Relaxed point defects in NdCdAsO (R-3m)

Each is one defect in a periodic cell, named by the atoms that it adds and removes. Nearby atoms may have rearranged, and its site needn't be the most stable one. Unless it was free, the lattice is the bulk crystal's, which may come from another functional.

Nd in place of one O atom (As14Cd14Nd15O13, charge +3, atomic moments summing to 1.1 μB), relaxed in r2SCAN:
56
Lattice="8.4061 7.2799 0 -2.1015 10.9198 0 0 4.8532 10.8172" pbc="T T T"
O -0.758 5.357 0.198
O 4.403 12.494 0.534
O 5.884 15.273 0.458
O 4.317 4.837 0.867
O 2.188 8.414 0.931
O 6.271 8.499 0.877
O 0.142 12.106 0.92
Nd 2.179 13.42 1.381
Nd 4.251 16.906 1.365
Nd 0.026 2.096 1.46
Nd 2.313 6.134 1.516
Nd 4.284 9.567 1.497
Nd 0.251 9.814 1.494
Nd 6.195 13.349 1.904
As 1.992 3.617 3.294
As 0.052 7.379 3.443
As 2.218 10.981 3.432
As 6.368 18.072 3.423
As 4.314 7.231 3.458
As 6.355 10.849 3.492
As 4.123 14.594 3.622
Cd 0.055 12.12 4.326
Cd 0.012 4.939 4.394
Cd 2.239 8.529 4.397
Cd 1.923 15.709 4.431
Cd 6.402 8.444 4.464
Cd 6.282 15.705 4.513
Cd 4.271 12.123 4.564
Cd 6.394 18.162 6.201
Cd 4.35 7.159 6.335
Cd -0.015 7.523 6.323
Cd -0.237 14.413 6.293
Cd 6.297 10.881 6.422
Cd 2.025 10.998 6.389
Cd 4.221 14.603 6.45
As -0.055 5.071 7.174
As 2.277 8.471 7.173
As 1.892 15.607 7.188
As 4.181 12.136 7.355
As 4.301 19.343 7.406
As -0.123 12.094 7.566
As 6.275 15.908 7.601
Nd 0.499 9.421 9.269
Nd 3.623 16.584 9.252
Nd 6.362 21.385 9.349
Nd 2.109 6.062 9.418
Nd 4.305 9.707 9.364
Nd 2.069 13.199 9.435
Nd 6.24 13.4 9.396
Nd 6.103 18.36 9.586
O 6.208 11.092 9.885
O 1.972 18.205 9.902
O 0.161 7.274 10.02
O 2.244 10.813 10.028
O 4.079 14.452 10.01
O 0.176 14.619 10.007

Nd in place of one O atom (As14Cd14Nd15O13, charge +5), loosely relaxed in r2SCAN:
56
Lattice="8.4061 7.2799 0 -2.1015 10.9198 0 0 4.8532 10.8172" pbc="T T T"
O -0.543 5.233 0.362
O 4.681 12.355 0.419
O 6.112 15.169 0.372
O 4.284 4.865 0.872
O 2.141 8.439 0.9
O 6.273 8.522 0.864
O 0.007 12.129 0.922
Nd 4.272 9.629 1.445
Nd 4.16 16.956 1.417
Nd -0.038 2.276 1.451
Nd 2.204 6.153 1.477
Nd 0.218 9.789 1.486
Nd 2.017 13.452 1.453
Nd 6.258 13.342 2.046
As 1.974 3.65 3.336
As 4.268 7.271 3.438
As 2.199 11.01 3.395
As 6.344 18.13 3.383
As 0.039 7.415 3.493
As 6.323 10.867 3.569
As 4.121 14.6 3.571
Cd 0.036 12.127 4.304
Cd -0.003 4.962 4.428
Cd 6.382 8.435 4.439
Cd 2.225 8.579 4.39
Cd 1.932 15.749 4.398
Cd 6.249 15.767 4.498
Cd 4.229 12.143 4.582
Cd 6.365 18.185 6.211
Cd 4.403 7.175 6.305
Cd 0.013 7.504 6.327
Cd -0.21 14.41 6.276
Cd 6.283 10.828 6.438
Cd 2.055 10.979 6.384
Cd 4.233 14.583 6.437
As -0.059 5.051 7.187
As 2.327 8.453 7.179
As 1.911 15.616 7.175
As 4.192 12.124 7.369
As -0.099 12.055 7.536
As 4.345 19.308 7.539
As 6.293 15.898 7.569
Nd 0.554 9.396 9.211
Nd 3.601 16.63 9.194
Nd 6.314 21.27 9.195
Nd 2.082 6.065 9.403
Nd 4.329 9.716 9.369
Nd 2.047 13.203 9.398
Nd 6.204 13.428 9.368
Nd 6.236 18.186 9.826
O 6.317 11.106 9.942
O 0.114 7.222 9.979
O 2.25 10.818 9.994
O 4.026 14.471 9.963
O 0.024 14.657 9.999
O 1.971 18.149 9.972

Nd in place of one O atom (As14Cd14Nd15O13, charge -1, atomic moments summing to 1.1 μB), loosely relaxed in r2SCAN:
56
Lattice="8.4061 7.2799 0 -2.1015 10.9198 0 0 4.8532 10.8172" pbc="T T T"
O 0.025 5.037 0.522
O 2.587 11.242 0.701
O 2.002 8.315 0.838
O 6.351 8.508 0.779
O 4.235 4.902 0.944
O -0.161 12.216 0.877
O 6.454 16.208 0.939
Nd -0.08 2.49 1.305
Nd 2.137 6.056 1.396
Nd 4.064 9.542 1.36
Nd 0.276 9.947 1.417
Nd 6.318 6.19 1.469
Nd 1.907 13.351 1.485
Nd 6.517 13.995 1.706
As 6.078 11.24 2.646
As 4.313 7.348 3.392
As 4.18 14.624 3.443
As 1.915 3.715 3.474
As 6.256 18.343 3.486
As 0.089 7.355 3.596
As 2.118 11.048 3.676
Cd 6.303 9.013 4.206
Cd -0.388 4.744 4.359
Cd 2.267 8.542 4.411
Cd 1.993 15.827 4.366
Cd 4.4 12.142 4.466
Cd -0.052 12.19 4.509
Cd 6.296 15.889 4.508
Cd 6.097 18.314 6.237
Cd 4.878 7.356 6.276
Cd 0.202 7.287 6.351
Cd 2.069 10.941 6.377
Cd -0.095 14.423 6.428
Cd 4.302 14.542 6.41
Cd 6.319 10.438 6.495
As 2.558 8.341 7.116
As 2.056 15.726 7.119
As -0.094 4.827 7.233
As 4.294 12.039 7.261
As 6.459 15.803 7.338
As -0.119 11.948 7.579
As 4.496 19.086 8.178
Nd 0.809 9.406 9.078
Nd 2.061 13.21 9.34
Nd 6.246 13.355 9.308
Nd 2.065 6.051 9.354
Nd 4.4 9.691 9.48
Nd 3.461 16.618 9.51
Nd 6.374 21.083 9.463
O 0.082 7.253 9.824
Nd 6.528 17.564 9.762
O 2.381 10.896 9.897
O 4.115 14.291 9.869
O 0.154 14.689 9.91
O 6.311 11.051 9.987
O 1.777 18.33 9.997

Nd in place of one O atom (As14Cd14Nd15O13, charge +2, atomic moments summing to 1.4 μB), relaxed in r2SCAN:
56
Lattice="8.4061 7.2799 0 -2.1015 10.9198 0 0 4.8532 10.8172" pbc="T T T"
O 3.08 11.481 0.835
O 0.162 4.931 0.853
O 4.275 4.9 0.903
O 2.075 8.369 0.899
O 6.324 8.5 0.884
O -0.086 12.21 0.9
O 6.496 15.95 0.898
Nd -0.038 2.478 1.421
Nd 0.185 9.842 1.444
Nd 4.238 17.001 1.445
Nd 2.221 6.06 1.476
Nd 4.131 9.546 1.473
Nd 1.955 13.373 1.469
Nd 6.69 13.608 1.55
As 6.259 11.053 3.304
As 4.269 14.507 3.327
As 6.334 18.219 3.338
As 2.057 3.684 3.536
As 4.288 7.234 3.529
As 0.139 7.387 3.527
As 2.103 10.953 3.644
Cd 6.338 8.641 4.266
Cd 6.312 15.738 4.341
Cd -0.067 4.926 4.422
Cd -0.006 12.169 4.401
Cd 2.175 15.674 4.399
Cd 2.263 8.522 4.514
Cd 4.216 12.161 4.492
Cd 6.286 18.195 5.921
Cd 6.279 10.944 6.322
Cd 4.242 14.522 6.348
Cd 4.3 7.14 6.352
Cd 0.093 7.385 6.352
Cd 2.023 10.944 6.394
Cd -0.128 14.506 6.359
As -0.057 4.951 7.294
As 2.266 8.471 7.338
As 4.181 12.109 7.347
As 2.037 15.614 7.261
As 6.321 15.806 7.312
As 4.255 19.405 7.271
As -0.147 12.064 7.509
Nd 6.099 18.107 8.854
Nd 2.058 6.135 9.394
Nd 0.478 9.536 9.378
Nd 4.348 9.695 9.426
Nd 2.08 13.21 9.402
Nd 6.248 13.405 9.419
Nd 3.577 16.604 9.55
Nd 6.419 21.137 9.452
O 0.043 7.276 9.933
O 0.119 14.721 9.948
O 2.296 10.859 9.956
O 6.356 11.036 9.963
O 4.114 14.316 9.957
O 1.907 18.286 9.951

Nd in place of one O atom (As14Cd14Nd15O13, charge +4, atomic moments summing to 0.6 μB), relaxed in r2SCAN:
56
Lattice="8.4061 7.2799 0 -2.1015 10.9198 0 0 4.8532 10.8172" pbc="T T T"
O -0.81 5.194 0.232
O 5.866 15.22 0.417
O 4.397 12.392 0.576
O 4.338 4.853 0.858
O 2.2 8.465 0.923
O 6.298 8.522 0.861
O 0.097 12.125 0.914
Nd 2.174 13.412 1.382
Nd 4.23 16.891 1.366
Nd 0.005 2.223 1.462
Nd 2.346 6.169 1.533
Nd 4.316 9.647 1.465
Nd 0.29 9.821 1.525
Nd 6.191 13.332 1.949
As 2.024 3.653 3.284
As 0.057 7.384 3.427
As 2.235 10.999 3.45
As 6.377 18.116 3.364
As 4.33 7.274 3.454
As 6.358 10.859 3.547
As 4.129 14.607 3.623
Cd 0.063 12.145 4.279
Cd 0.033 4.949 4.397
Cd 2.239 8.539 4.396
Cd 1.943 15.75 4.427
Cd 6.425 8.44 4.477
Cd 6.292 15.748 4.49
Cd 4.274 12.141 4.593
Cd 6.432 18.174 6.196
Cd 4.339 7.164 6.323
Cd -0.012 7.501 6.318
Cd -0.222 14.369 6.277
Cd 6.276 10.868 6.444
Cd 1.994 11.004 6.39
Cd 4.208 14.597 6.44
As -0.047 5.042 7.166
As 2.273 8.473 7.178
As 1.872 15.596 7.195
As 4.156 12.13 7.372
As 4.315 19.317 7.422
As 6.265 15.902 7.553
As -0.146 12.073 7.657
Nd 3.605 16.574 9.226
Nd 0.508 9.407 9.279
Nd 6.369 21.309 9.257
Nd 2.116 6.08 9.406
Nd 4.313 9.715 9.357
Nd 2.061 13.201 9.438
Nd 6.228 13.424 9.374
Nd 6.087 18.266 9.658
O 6.296 11.121 9.895
O 1.984 18.201 9.9
O 0.139 7.2 9.99
O 2.234 10.815 10.045
O 4.081 14.455 9.982
O 0.046 14.65 10.044

Nd in place of one As atom (As13Cd14Nd15O14, charge +2), loosely relaxed in r2SCAN:
56
Lattice="8.4061 7.2799 0 -2.1015 10.9198 0 0 4.8532 10.8172" pbc="T T T"
O 2.434 8.244 0.688
O 4.173 4.791 0.846
O 6.273 8.56 0.806
O -0.052 4.917 0.853
O 4.185 12.147 0.898
O -0.404 11.903 0.985
O 6.329 16.411 1.014
Nd 0.574 9.36 1.097
Nd -0.153 2.634 1.339
Nd 2.152 5.949 1.378
Nd 6.077 6.127 1.366
Nd 4.285 9.712 1.389
Nd 6.256 13.293 1.544
Nd 2.14 13.366 1.505
Nd -1.369 10.634 2.717
As -0.109 7.484 3.38
As 1.835 10.936 3.373
As 4.174 14.682 3.444
As 1.944 3.586 3.451
As 4.207 7.329 3.484
As 6.19 10.934 3.493
Cd 6.683 8.318 4.002
Cd -0.083 4.977 4.444
Cd 4.028 12.158 4.399
Cd 2.095 8.514 4.476
Cd 1.965 15.779 4.463
Cd 6.199 15.697 4.775
Cd 0.076 12.333 4.864
Cd 6.307 18.199 6.123
Cd 4.418 7.384 6.249
Cd 6.306 10.701 6.26
Cd -0.01 7.306 6.504
Cd 2.045 10.852 6.531
Cd 4.154 14.547 6.462
Cd -0.024 14.656 6.623
As 4.246 12.053 7.224
As -0.116 4.843 7.315
As 2.171 8.392 7.295
As 2.115 15.861 7.321
As -0.045 12.142 7.504
As 6.279 15.814 7.479
As 4.321 19.357 7.482
Nd 2.29 13.251 9.167
Nd 4.178 9.601 9.321
Nd -0.03 9.763 9.349
Nd 6.277 13.365 9.324
Nd 4.159 17.021 9.403
Nd 2.003 6.026 9.451
Nd 6.227 20.715 9.477
O 0.142 14.535 9.779
O -0.013 7.34 9.898
O 2.123 10.776 9.897
O 6.176 10.926 9.923
O 4.22 14.601 9.895
O 1.952 18.102 10.054
O 6.262 18.405 10.115

Nd in place of one As atom (As13Cd14Nd15O14, charge +4), loosely relaxed in r2SCAN:
56
Lattice="8.4061 7.2799 0 -2.1015 10.9198 0 0 4.8532 10.8172" pbc="T T T"
O 4.016 4.698 0.777
O -0.025 5.109 0.786
O 2.331 8.399 0.787
O 4.218 12.132 0.919
O 6.735 8.287 0.985
O -0.449 11.853 0.993
O 6.294 16.269 1.004
Nd 0.015 2.956 1.321
Nd 5.845 5.808 1.331
Nd 0.454 9.455 1.336
Nd 2.106 6.074 1.374
Nd 4.269 9.759 1.486
Nd 2.145 13.282 1.495
Nd 6.252 13.373 1.504
Nd 6.273 18.208 2.147
As 2.066 3.576 3.441
As 4.311 7.272 3.441
As 2.022 10.94 3.444
As 4.227 14.639 3.44
As -0.013 7.371 3.458
As 6.338 10.863 3.452
Cd 0.002 4.899 4.48
Cd 2.17 8.484 4.484
Cd -0.123 12.089 4.545
Cd 4.198 12.145 4.459
Cd 2.064 15.757 4.506
Cd 6.384 8.447 4.589
Cd 6.311 15.852 4.574
Cd 6.308 18.179 6.158
Cd -0.034 7.277 6.428
Cd 4.239 7.279 6.426
Cd 2.073 10.932 6.412
Cd 6.337 10.879 6.447
Cd 0.003 14.579 6.409
Cd 4.213 14.578 6.433
As 2.091 8.461 7.296
As -0.056 12.15 7.343
As 4.23 12.114 7.27
As 0.001 4.852 7.382
As 2.105 15.77 7.355
As 6.291 15.812 7.379
As 4.26 19.36 7.388
Nd 4.098 9.624 9.24
Nd -0.034 9.838 9.248
Nd 2.196 13.284 9.252
Nd 6.373 13.333 9.43
Nd -0.057 16.915 9.43
Nd 4.205 16.974 9.411
Nd 6.266 20.685 9.43
O 0.009 7.465 9.916
O 6.127 10.838 9.914
O 2.114 10.917 9.878
O 0.158 14.467 9.923
O 4.412 14.548 10.034
O 1.973 18.01 10.042
O 6.21 18.39 10.059

Nd in place of one As atom (As13Cd14Nd15O14, charge -2, atomic moments summing to 1 μB), loosely relaxed in r2SCAN:
56
Lattice="8.4061 7.2799 0 -2.1015 10.9198 0 0 4.8532 10.8172" pbc="T T T"
O -0.155 4.875 0.844
O 2.286 8.271 0.824
O 6.125 8.601 0.792
O 6.148 15.572 0.775
O 4.25 4.824 0.893
O 4.142 12.123 0.885
O -0.081 12.821 0.876
Nd -0.337 2.676 1.319
Nd -0.041 8.961 1.284
Nd 2.152 5.969 1.387
Nd 4.13 9.702 1.422
Nd 6.19 13.279 1.436
Nd 2.145 13.427 1.433
Nd 4.26 17.033 1.408
Nd -0.874 11.559 2.736
As 1.869 10.812 3.332
As 0.021 7.001 3.526
As 4.27 7.285 3.462
As 6.04 10.909 3.549
As 4.22 14.616 3.509
As 1.993 3.451 3.62
Cd 6.775 8.289 3.938
Cd 6.45 16.173 4.024
Cd 2.072 8.422 4.444
Cd 2.017 15.76 4.391
Cd -0.153 4.633 4.542
Cd 3.898 12.143 4.472
Cd 0.473 12.201 5.153
Cd 6.454 18.256 6.019
Cd 4.351 7.344 6.214
Cd -0.174 7.242 6.288
Cd 6.195 10.76 6.334
Cd 4.288 14.696 6.255
Cd -0.038 14.702 6.523
Cd 2.125 10.809 6.968
As 2.095 8.301 7.272
As 4.221 12.207 7.323
As 2.131 15.837 7.312
As -0.11 4.817 7.435
As 6.299 15.87 7.357
As 4.299 19.316 7.352
As 0.003 12.229 7.723
Nd 6.241 13.39 9.331
Nd 6.08 20.51 9.306
Nd 4.224 9.628 9.397
Nd -0.115 9.721 9.358
Nd 2.148 13.49 9.364
Nd 4.159 16.982 9.368
Nd 2.03 6.112 9.514
O -0.15 7.33 9.87
O 2.138 10.612 9.941
O 6.234 10.943 9.937
O 4.145 14.641 9.923
O 6.182 18.103 9.937
O 2.122 18.207 9.946
O 0.28 14.78 10.054

Nd in place of one As atom (As13Cd14Nd15O14, charge +3, atomic moments summing to 0.5 μB), relaxed in r2SCAN:
56
Lattice="8.4061 7.2799 0 -2.1015 10.9198 0 0 4.8532 10.8172" pbc="T T T"
O 4.037 4.706 0.815
O -0.031 5.082 0.8
O 2.316 8.376 0.792
O 4.157 12.133 0.912
O 6.804 8.231 0.977
O -0.272 11.936 0.97
O 6.287 16.228 0.98
Nd 0.441 9.424 1.303
Nd -0.01 2.938 1.358
Nd 5.909 5.82 1.366
Nd 2.119 6.051 1.382
Nd 4.195 9.791 1.505
Nd 2.058 13.261 1.461
Nd 6.227 13.368 1.511
Nd 6.42 18.227 2.151
As 6.259 10.921 3.447
As 2.048 3.593 3.477
As -0.023 7.335 3.451
As 4.35 7.316 3.467
As 1.912 10.939 3.47
As 4.2 14.613 3.463
Cd 4.116 12.138 4.443
Cd -0.037 4.894 4.472
Cd 6.613 8.44 4.461
Cd 2.156 8.47 4.459
Cd 2.053 15.781 4.481
Cd 6.3 15.989 4.472
Cd -0.204 12.132 4.627
Cd 6.291 18.142 6.281
Cd -0.059 7.291 6.374
Cd 4.277 7.3 6.357
Cd 2.065 10.909 6.421
Cd 6.319 10.852 6.389
Cd 4.238 14.576 6.373
Cd 0.002 14.607 6.461
As 2.09 8.431 7.285
As 4.232 12.108 7.266
As 2.131 15.78 7.347
As -0.029 4.855 7.378
As -0.05 12.155 7.372
As 6.29 15.767 7.43
As 4.247 19.375 7.403
Nd 4.107 9.612 9.276
Nd -0.028 9.81 9.27
Nd 2.229 13.28 9.252
Nd -0.036 16.931 9.416
Nd 4.202 16.989 9.412
Nd 6.233 20.669 9.428
Nd 6.38 13.324 9.453
O 0.023 7.456 9.943
O 6.128 10.828 9.931
O 2.11 10.908 9.887
O 0.17 14.47 9.905
O 1.986 18.072 9.995
O 4.395 14.509 10.06
O 6.2 18.367 10.057

Nd in place of one As atom (As13Cd14Nd15O14, charge +1, atomic moments summing to 0.5 μB), relaxed in r2SCAN:
56
Lattice="8.4061 7.2799 0 -2.1015 10.9198 0 0 4.8532 10.8172" pbc="T T T"
O 2.456 8.243 0.687
O 6.277 8.554 0.807
O 4.172 4.79 0.859
O -0.054 4.919 0.868
O 4.182 12.139 0.906
O -0.398 11.957 0.981
O 6.315 16.305 0.981
Nd 0.586 9.317 1.117
Nd -0.123 2.614 1.358
Nd 2.159 5.95 1.384
Nd 6.113 6.107 1.385
Nd 4.297 9.717 1.388
Nd 6.264 13.313 1.528
Nd 2.115 13.357 1.504
Nd -1.289 10.537 2.724
As -0.147 7.499 3.415
As 1.788 10.938 3.385
As 1.993 3.676 3.475
As 4.235 7.364 3.478
As 6.198 10.927 3.5
As 4.139 14.597 3.451
Cd 6.786 8.281 3.963
Cd -0.093 4.985 4.439
Cd 4.006 12.11 4.396
Cd 2.083 8.502 4.461
Cd 2.019 15.822 4.467
Cd 6.07 15.814 4.734
Cd -0.088 12.37 4.815
Cd 4.405 7.402 6.238
Cd 6.303 18.215 6.174
Cd 6.318 10.707 6.254
Cd -0.045 7.318 6.461
Cd 2.015 10.869 6.478
Cd 4.161 14.521 6.453
Cd -0.001 14.663 6.597
As 4.244 12.031 7.234
As -0.1 4.846 7.327
As 2.152 8.404 7.288
As 2.132 15.873 7.322
As -0.032 12.161 7.511
As 6.269 15.805 7.482
As 4.306 19.364 7.489
Nd 2.292 13.262 9.164
Nd 4.178 9.612 9.345
Nd 6.285 13.362 9.336
Nd -0.032 9.762 9.367
Nd 4.166 17.018 9.42
Nd 2.013 6.035 9.467
Nd 6.231 20.69 9.479
O 0.187 14.555 9.798
O -0.016 7.352 9.901
O 2.121 10.771 9.9
O 6.191 10.927 9.927
O 4.223 14.602 9.894
O 1.961 18.112 10.044
O 6.254 18.359 10.087

Nd in place of one As atom (As13Cd14Nd15O14, charge -1, atomic moments summing to 0.4 μB), loosely relaxed in r2SCAN:
56
Lattice="8.4061 7.2799 0 -2.1015 10.9198 0 0 4.8532 10.8172" pbc="T T T"
O -0.14 4.927 0.837
O 2.177 8.225 0.798
O 6.132 8.62 0.799
O 6.248 15.622 0.809
O 4.257 4.799 0.89
O 4.148 12.121 0.879
O -0.091 12.721 0.871
Nd -0.331 2.705 1.321
Nd 2.167 5.91 1.387
Nd 0.091 9.093 1.397
Nd 4.131 9.698 1.419
Nd 6.184 13.31 1.439
Nd 2.14 13.392 1.421
Nd 4.248 17.006 1.419
Nd -0.936 11.523 2.719
As 1.862 10.817 3.343
As 4.28 7.267 3.447
As 0.06 7.004 3.499
As 6.034 10.917 3.535
As 4.214 14.616 3.503
As 1.959 3.425 3.589
Cd 6.759 8.317 3.968
Cd 6.466 16.129 4.052
Cd 1.997 15.741 4.386
Cd -0.161 4.645 4.542
Cd 2.101 8.422 4.451
Cd 3.907 12.146 4.479
Cd 0.419 12.184 5.135
Cd 6.418 18.236 6.03
Cd 4.365 7.349 6.213
Cd -0.159 7.251 6.292
Cd 6.187 10.768 6.337
Cd 4.278 14.695 6.256
Cd -0.053 14.693 6.517
Cd 2.121 10.823 6.957
As 2.102 8.313 7.251
As 4.215 12.211 7.325
As 2.116 15.842 7.295
As -0.118 4.829 7.42
As 6.295 15.859 7.354
As 4.302 19.329 7.358
As -0.013 12.221 7.702
Nd -0.104 9.708 9.343
Nd 6.243 13.391 9.339
Nd 2.136 13.515 9.332
Nd 6.109 20.541 9.341
Nd 4.227 9.626 9.386
Nd 4.166 16.99 9.365
Nd 2.038 6.124 9.48
O -0.136 7.339 9.872
O 2.133 10.577 9.941
O 4.124 14.63 9.929
O 6.191 18.148 9.948
O 2.116 18.197 9.937
O 6.252 10.935 9.955
O 0.264 14.787 10.087

Nd in place of one Cd atom (As14Cd13Nd15O14, charge +1), loosely relaxed in r2SCAN:
56
Lattice="8.4061 7.2799 0 -2.1015 10.9198 0 0 4.8532 10.8172" pbc="T T T"
O -0.014 4.839 0.898
O 4.214 4.862 0.892
O 2.107 8.498 0.901
O 6.314 8.486 0.899
O -0.012 12.12 0.903
O 4.213 12.148 0.89
O 6.312 15.785 0.912
Nd 2.109 6.088 1.443
Nd 0.031 9.71 1.446
Nd 4.228 9.717 1.45
Nd 2.112 13.359 1.447
Nd 6.316 13.354 1.411
Nd 4.199 16.98 1.446
Nd 0.007 2.43 1.451
As 2.101 3.679 3.46
As 0.014 7.266 3.464
As 4.18 7.28 3.464
As 2.131 10.91 3.458
As 6.3 10.965 3.46
As 4.178 14.557 3.461
As 6.308 18.217 3.54
Cd 6.216 8.555 4.404
Cd 0.1 12.189 4.399
Cd 6.301 15.681 4.392
Cd -0.003 4.845 4.472
Cd 2.086 8.491 4.472
Cd 4.199 12.14 4.472
Cd 2.105 15.78 4.473
Cd 0.026 7.251 6.365
Cd 4.176 7.258 6.372
Cd 2.139 10.881 6.367
Cd 6.299 10.964 6.37
Cd 4.176 14.547 6.368
Cd 0.007 14.582 6.37
Nd 6.311 18.208 6.408
As 0.006 4.83 7.388
As 2.097 8.469 7.387
As 4.193 12.133 7.386
As 0.122 12.179 7.425
As 6.309 15.641 7.441
As 2.101 15.769 7.389
As 4.093 19.47 7.428
Nd 2.084 6.059 9.424
Nd 0.034 9.678 9.445
Nd 4.173 9.708 9.419
Nd 6.298 13.313 9.421
Nd 2.103 13.352 9.429
Nd 4.14 16.954 9.44
Nd 6.298 20.663 9.451
O 6.31 18.211 9.919
O 0.009 7.276 9.984
O 2.085 10.904 9.979
O 6.316 10.904 9.983
O -0.008 14.56 9.98
O 4.199 14.57 9.979
O 2.078 18.185 9.981

Cd in place of one O atom (As14Cd15Nd14O13, charge +2), loosely relaxed in r2SCAN:
56
Lattice="8.4061 7.2799 0 -2.1015 10.9198 0 0 4.8532 10.8172" pbc="T T T"
O 4.259 4.826 0.911
O 0.037 4.856 0.854
O 2.061 8.435 0.914
O 6.276 8.56 0.908
O 0.013 12.135 0.936
O 4.167 12.105 0.855
O 6.292 15.758 0.853
Nd 6.302 13.377 1.446
Nd -0.005 2.439 1.483
Nd 2.12 6.065 1.492
Nd 0.049 9.719 1.493
Nd 4.206 9.699 1.499
Nd 2.098 13.354 1.493
Nd 4.185 16.991 1.492
As 6.3 18.198 3.404
As 2.064 3.65 3.502
As -0.015 7.303 3.477
As 4.225 7.254 3.498
As 2.116 10.918 3.511
As 6.289 10.96 3.464
As 4.213 14.54 3.477
Cd 2.13 8.475 4.442
Cd 6.293 8.541 4.402
Cd 0.02 12.133 4.412
Cd 2.092 15.718 4.447
Cd 6.28 15.751 4.442
Cd -0.038 4.892 4.46
Cd 4.205 12.132 4.519
Cd 6.305 18.207 6.074
Cd 4.308 7.158 6.359
Cd 0.034 7.408 6.361
Cd 2.093 10.899 6.397
Cd 6.303 10.907 6.412
Cd -0.133 14.507 6.372
Cd 4.216 14.562 6.406
As -0.046 4.977 7.32
As 2.249 8.439 7.328
As 2.006 15.642 7.335
As -0.054 12.079 7.439
As 4.193 12.123 7.382
As 6.302 15.833 7.431
As 4.258 19.37 7.419
Cd 6.307 18.211 8.903
Nd 2.095 6.064 9.443
Nd 0.388 9.471 9.406
Nd 4.277 9.704 9.434
Nd 2.064 13.253 9.437
Nd 6.23 13.407 9.438
Nd 3.805 16.754 9.414
Nd 6.298 21.091 9.422
O 0.056 7.213 9.996
O 2.226 10.852 9.998
O 6.279 11.052 10.004
O 4.086 14.475 10.004
O 0.021 14.638 10.004
O 2.014 18.178 9.998

Cd in place of one O atom (As14Cd15Nd14O13, charge -2), loosely relaxed in r2SCAN:
56
Lattice="8.4061 7.2799 0 -2.1015 10.9198 0 0 4.8532 10.8172" pbc="T T T"
O 1.248 4.122 0.638
O 2.07 8.475 0.833
O 6.251 8.473 0.842
O 3.529 11.921 0.829
O 4.3 4.905 0.88
O -0.013 12.022 0.868
O 6.264 16.079 0.888
Nd 0.065 2.296 1.383
Nd 2.226 6.089 1.392
Nd 0.069 9.705 1.429
Nd 4.114 9.711 1.393
Nd 1.865 13.42 1.409
Nd 6.258 6.186 1.455
Nd 6.16 13.782 1.617
As 6.319 11.112 2.814
As -0.02 7.235 3.275
As 4.214 7.348 3.444
As 2.103 10.938 3.541
As 4.122 14.597 3.475
As 6.241 18.231 3.529
As 1.996 3.679 3.592
Cd 6.261 8.858 4.289
Cd -0.241 4.821 4.412
Cd 2.035 8.46 4.4
Cd 4.358 12.079 4.372
Cd -0.002 12.133 4.502
Cd 6.321 15.73 4.509
Cd 2.03 15.835 4.459
Cd 6.221 18.254 6.233
Cd 4.539 7.398 6.328
Cd -0.118 7.391 6.351
Cd 6.262 10.62 6.399
Cd 2.065 10.953 6.379
Cd -0.095 14.479 6.372
Cd 4.306 14.643 6.426
As -0.116 4.9 7.222
As 2.242 8.403 7.172
As 4.246 12.133 7.225
As 2.036 15.768 7.246
As -0.082 12.051 7.483
As 6.312 15.956 7.611
As 4.416 19.268 7.854
Nd 2.072 6.024 9.338
Nd 2.041 13.27 9.339
Nd 0.581 9.388 9.404
Nd 4.318 9.736 9.401
Nd 6.228 13.414 9.383
Nd 3.701 16.753 9.436
Nd 6.302 21.056 9.4
Cd 6.422 18.037 9.575
O 0.004 7.024 9.879
O 2.336 10.999 9.878
O 6.255 11.053 9.947
O 4.081 14.436 9.908
O 0.045 14.641 9.92
O 1.836 18.295 9.917

Cd in place of one O atom (As14Cd15Nd14O13, charge -4), loosely relaxed in r2SCAN:
56
Lattice="8.4061 7.2799 0 -2.1015 10.9198 0 0 4.8532 10.8172" pbc="T T T"
O 1.149 4.188 0.639
O 2.681 11.318 0.641
O 2.053 8.357 0.826
O 6.303 8.404 0.844
O 4.269 4.929 0.874
O -0.073 12.077 0.864
O 6.402 16.243 0.88
Nd 0.052 2.297 1.363
Nd 2.237 6.048 1.398
Nd 6.311 6.143 1.437
Nd 4.037 9.568 1.387
Nd 0.242 9.814 1.388
Nd 1.862 13.401 1.387
Nd 6.321 14.034 1.757
As 6.222 11.234 2.383
As 4.098 14.571 3.348
As 0.092 7.272 3.4
As 4.331 7.377 3.5
As 1.969 3.697 3.564
As 2.197 10.957 3.627
As 6.262 18.243 3.571
Cd 6.366 9.067 4.186
Cd -0.395 4.733 4.289
Cd 4.509 12.098 4.33
Cd 2.067 15.814 4.425
Cd 2.124 8.45 4.477
Cd 0.025 12.137 4.507
Cd 6.292 15.706 4.554
Cd -0.094 14.536 6.323
Cd 6.235 18.145 6.298
Cd 4.518 7.389 6.357
Cd 6.362 10.679 6.379
Cd 2.131 10.977 6.39
Cd -0.3 7.447 6.464
Cd 4.508 14.716 6.462
As 2.183 8.409 7.199
As 4.308 12.172 7.221
As 2.101 15.738 7.168
As -0.05 4.94 7.286
As -0.047 12.105 7.388
As 4.393 19.295 7.762
As 6.291 16.09 8.013
Nd 2.066 6.045 9.34
Nd 2.058 13.241 9.313
Nd 0.514 9.46 9.381
Nd 4.33 9.728 9.384
Nd 6.259 13.353 9.395
Nd 6.361 20.988 9.382
Nd 3.582 16.656 9.477
O 0.02 7.051 9.88
O 2.333 10.989 9.856
O 6.291 10.999 9.94
O 4.107 14.295 9.91
O 0.114 14.651 9.881
Cd 6.19 17.973 9.893
O 1.831 18.34 9.909
